Relaxed point defects in TaWCN (Cm)

Each is one defect in a periodic cell, named by the atoms that it adds and removes. Nearby atoms may have rearranged, and its site needn't be the most stable one. Unless it was free, the lattice is the bulk crystal's, which may come from another functional.

Cu in place of one Ta atom (C16CuN16Ta15W16), relaxed in r2SCAN:
64
Lattice="-0.9013 5.8577 -7.5834 0.9013 5.8577 7.5834 7.6618 -5.8577 -0.006" pbc="T T T"
N 3.452 2.931 -5.976
N -0.356 4.316 -5.889
W 5.094 1.463 -5.674
W 1.235 2.931 -5.658
W 1.169 5.86 -5.693
C 5.584 0.002 -4.146
C 5.558 2.93 -4.138
C 1.74 4.408 -4.137
Ta 3.398 0.002 -3.806
Ta 3.393 2.932 -3.804
Ta -0.44 4.387 -3.789
Ta -0.44 7.332 -3.789
N 3.894 -1.467 -2.198
N 3.894 1.472 -2.198
N 0.068 2.919 -2.176
N 3.911 4.404 -2.189
N 0.068 5.86 -2.18
N 0.068 8.801 -2.176
W 5.522 -2.933 -1.873
W 5.525 0.002 -1.874
W 1.678 1.444 -1.883
W 5.522 2.937 -1.873
W 1.684 4.388 -1.867
W 1.684 7.331 -1.867
C 2.208 0.002 -0.395
C 6.008 -4.364 -0.331
C 6.039 -1.47 -0.343
C 6.039 1.474 -0.343
C 2.192 2.919 -0.349
C 6.008 4.368 -0.331
C 2.197 5.86 -0.346
C 2.192 8.801 -0.349
Ta 3.832 -1.456 -0.017
Ta 3.832 1.46 -0.017
Ta 0.001 2.882 0.011
Ta 3.852 4.398 -0.011
Ta 0.012 5.86 -0.006
Ta 3.852 7.321 -0.011
Ta 0.001 8.838 0.01
N 4.328 0.002 1.593
N 4.353 2.931 1.608
N 0.51 4.399 1.592
N 4.371 5.86 1.598
N 0.51 7.321 1.592
N 0.546 1.546 1.695
W 5.965 -1.465 1.909
W 5.965 1.469 1.909
W 2.136 2.931 1.925
W 5.996 4.399 1.909
W 2.146 5.86 1.909
C 6.468 0.002 3.447
C 2.641 1.454 3.446
C 6.46 2.932 3.446
C 2.654 4.392 3.448
C 2.654 7.328 3.448
Ta 4.285 0.002 3.775
Ta 4.295 2.93 3.78
Ta 0.462 4.404 3.771
Ta 0.462 7.316 3.771
N 0.971 5.86 5.25
N 4.812 1.458 5.394
W 6.46 0.002 5.709
W 2.58 4.418 5.701
Cu 8.511 0.002 7.466

Cu in place of one W atom (C16CuN16Ta16W15), relaxed in r2SCAN:
64
Lattice="-0.9013 5.8577 -7.5834 0.9013 5.8577 7.5834 7.6618 -5.8577 -0.006" pbc="T T T"
Ta -0.842 5.858 -7.509
N 3.428 2.937 -5.989
W 5.054 1.484 -5.678
W 1.216 2.935 -5.651
C 5.581 0 -4.154
C 5.569 2.935 -4.124
C 1.724 4.335 -4.116
Ta 3.382 2.932 -3.803
Ta -0.448 4.379 -3.837
Ta -0.448 7.336 -3.837
N 3.895 -1.469 -2.192
N 3.895 1.469 -2.192
N 0.051 2.932 -2.201
N 3.89 4.4 -2.204
N 0.059 5.858 -2.218
N 0.051 8.783 -2.201
W 5.515 -2.933 -1.885
W 5.517 0 -1.889
W 1.687 1.456 -1.874
W 5.515 2.933 -1.885
W 1.681 4.392 -1.894
W 5.522 5.858 -1.873
W 1.681 7.323 -1.894
C 6.018 -1.465 -0.358
C 2.23 0 -0.403
C 6.018 1.465 -0.358
C 2.197 5.858 -0.351
C 2.195 2.922 -0.336
C 6.027 4.404 -0.343
C 2.195 8.794 -0.336
Ta 7.659 -2.922 -0.013
Ta 3.843 -1.444 -0.006
Ta 3.843 1.444 -0.006
Ta 7.659 2.922 -0.013
Ta 3.833 4.39 -0.015
Ta 0.012 5.858 -0.024
Ta 3.833 7.325 -0.015
N 4.491 0 1.582
N 0.386 1.577 1.587
N 4.329 2.921 1.594
N 0.513 4.409 1.601
N 4.333 5.858 1.591
N 0.513 7.307 1.601
N 0.386 10.138 1.587
W 5.983 -1.451 1.908
W 5.983 1.451 1.908
W 2.117 2.922 1.932
W 5.956 4.374 1.906
W 2.131 5.858 1.911
Cu 2.257 0 1.985
C 2.645 4.395 3.44
C 2.645 7.32 3.44
C 6.474 0 3.462
C 2.625 1.522 3.467
C 6.471 2.922 3.459
Ta 4.279 0 3.733
Ta 4.283 2.926 3.78
Ta 0.461 4.39 3.789
Ta 4.287 5.858 3.771
Ta 0.461 7.326 3.789
N 4.791 1.457 5.379
N 0.967 5.858 5.421
W 2.588 4.402 5.71
C 6.929 1.454 7.24

Cu in place of one C atom (C15CuN16Ta16W16), relaxed in r2SCAN:
64
Lattice="-0.9013 5.8577 -7.5834 0.9013 5.8577 7.5834 7.6618 -5.8577 -0.006" pbc="T T T"
N 3.423 2.948 -5.997
N -0.386 4.373 -5.984
W 5.034 1.529 -5.772
W 1.224 5.858 -5.663
C 5.578 2.926 -4.164
Cu 5.565 0 -4.105
C 1.773 4.381 -4.139
Ta 3.399 2.913 -3.811
Ta -0.369 4.33 -3.783
Ta -0.369 7.385 -3.783
N 3.88 -1.457 -2.174
N 3.88 1.457 -2.174
N 0.076 2.924 -2.184
N 3.897 4.387 -2.204
N 0.095 5.858 -2.161
N 0.076 8.792 -2.184
W 5.516 -2.92 -1.886
W 1.677 1.467 -1.866
W 5.516 2.92 -1.886
W 1.697 4.395 -1.873
W 5.513 5.858 -1.896
W 1.697 7.32 -1.873
W 5.525 0 -1.761
C 6.018 4.381 -0.38
C 6.027 -1.477 -0.318
C 2.177 0 -0.332
C 6.027 1.477 -0.318
C 2.194 2.931 -0.344
C 2.199 5.858 -0.349
C 2.194 8.785 -0.344
Ta 3.826 -1.465 -0.004
Ta 3.826 1.465 -0.004
Ta 0.016 2.936 -0.011
Ta 3.83 4.398 -0.028
Ta 0.021 5.858 -0.004
Ta 7.654 5.858 -0.006
Ta 3.83 7.317 -0.028
Ta 0.016 8.78 -0.011
N 4.334 0 1.603
N 0.515 1.484 1.6
N 4.324 2.91 1.586
N 0.518 4.399 1.601
N 4.318 5.858 1.568
N 0.518 7.317 1.601
W 5.935 4.328 1.812
W 5.962 -1.457 1.914
W 5.962 1.457 1.914
W 2.138 2.936 1.906
W 2.131 5.858 1.901
W 2.138 8.78 1.906
C 6.472 0 3.442
C 2.675 1.476 3.444
C 6.479 2.932 3.419
C 2.625 4.389 3.445
C 2.625 7.326 3.445
Ta 4.291 0 3.777
Ta 4.301 2.945 3.772
Ta 0.452 4.4 3.779
Ta 4.176 5.858 3.794
Ta 0.452 7.315 3.779
N 4.798 1.47 5.38
N 0.952 5.858 5.394
W 2.578 4.391 5.717
C 6.919 1.477 7.204

Cu in place of one N atom (C16CuN15Ta16W16), relaxed in r2SCAN:
64
Lattice="-0.9013 5.8577 -7.5834 0.9013 5.8577 7.5834 7.6618 -5.8577 -0.006" pbc="T T T"
N 3.463 2.912 -5.998
W 5.065 1.454 -5.671
W 1.235 2.937 -5.672
W 1.113 5.858 -5.68
C 5.567 0 -4.131
C 5.585 2.905 -4.119
C 1.723 4.412 -4.133
Ta 7.208 -1.463 -3.795
Ta 7.208 1.463 -3.795
Ta 3.39 2.947 -3.824
Ta 3.379 5.858 -3.67
N 3.885 1.476 -2.226
N 0.059 2.927 -2.192
N 3.899 4.383 -2.176
N 0.048 5.858 -2.178
N 0.059 8.789 -2.192
W 5.524 -2.934 -1.883
W 5.509 0 -1.874
W 1.677 1.463 -1.891
W 5.524 2.934 -1.883
W 1.669 4.395 -1.87
W 5.527 5.858 -1.879
W 1.669 7.32 -1.87
C 2.17 0 -0.368
C 2.179 2.942 -0.363
C 6.02 4.399 -0.351
C 2.179 8.773 -0.363
C 6.015 -1.484 -0.347
C 6.015 1.484 -0.347
C 2.185 5.858 -0.337
Ta 3.799 -1.53 -0.084
Ta 3.799 1.53 -0.084
Ta 7.657 0 -0.006
Ta 0.006 2.919 -0.021
Ta 3.84 4.403 -0.009
Ta 3.84 7.312 -0.009
Ta 0.006 8.797 -0.021
Cu 4.345 0 1.612
N 0.486 1.482 1.601
N 4.364 2.946 1.586
N 0.547 4.388 1.606
N 4.342 5.858 1.601
N 0.547 7.327 1.606
N 0.486 10.234 1.601
W 6.074 -1.537 1.923
W 6.074 1.537 1.923
W 2.136 2.921 1.912
W 5.966 4.404 1.912
W 2.146 5.858 1.916
C 6.498 0 3.446
C 2.651 4.388 3.442
C 2.651 7.327 3.442
C 2.625 1.445 3.451
C 6.486 2.952 3.464
Ta 4.291 2.911 3.76
Ta 0.468 4.401 3.789
Ta 4.287 5.858 3.776
Ta 0.468 7.315 3.789
N 4.8 1.475 5.407
N 4.786 4.382 5.357
N 0.965 5.858 5.385
W 2.578 4.394 5.692
C 6.921 1.459 7.232
Ta 0.901 5.858 7.558
